Relaxed structures from a DFT study of gaseous AsH2(NMe2); name: (dimethylamino)arsine

They can include metastable forms and fragments. An ion may have rearranged or come apart. Learned potentials proposed many of the starting structures.

The neutral form of AsH2(NMe2) (1 As, 2 C, 8 H and 1 N atoms, singlet), relaxed in ωB97X-D3(BJ):
12
pbc="F F F"
As 0.91 -1.287 1.077
H 2.052 -0.399 1.538
H -0.014 -0.765 2.189
C -0.733 -0.73 -1.068
N 0.372 -0.18 -0.298
C 0.159 1.214 0.042
H -1.698 -0.675 -0.537
H -0.837 -0.175 -2.006
H -0.535 -1.776 -1.313
H -0.016 1.793 -0.872
H -0.705 1.361 0.711
H 1.045 1.618 0.536

The cation of AsH2(NMe2) (1 As, 2 C, 8 H and 1 N atoms, charge +1, doublet), relaxed in ωB97X-D3(BJ):
12
pbc="F F F"
As -0.119 0.111 1.974
H 1.375 0.254 2.147
H -0.454 1.584 1.965
C 0.915 -0.922 -0.524
N -0.034 -0.029 0.111
C -1.091 0.508 -0.722
H 0.377 -1.738 -1.017
H 1.457 -0.358 -1.291
H 1.62 -1.321 0.203
H -1.673 -0.317 -1.148
H -1.74 1.166 -0.15
H -0.633 1.062 -1.548

The anion of AsH2(NMe2) (1 As, 2 C, 8 H and 1 N atoms, charge -1, doublet), relaxed in ωB97X-D3(BJ):
12
pbc="F F F"
As 1.054 -1.779 0.887
H 2.091 -0.769 1.363
H -0.045 -1.227 1.796
C -0.826 -0.405 -1.131
N 0.435 -0.001 -0.58
C 0.253 1.178 0.215
H -1.623 -0.551 -0.364
H -1.228 0.341 -1.848
H -0.718 -1.356 -1.668
H -0.077 2.047 -0.394
H -0.51 1.061 1.02
H 1.194 1.46 0.703
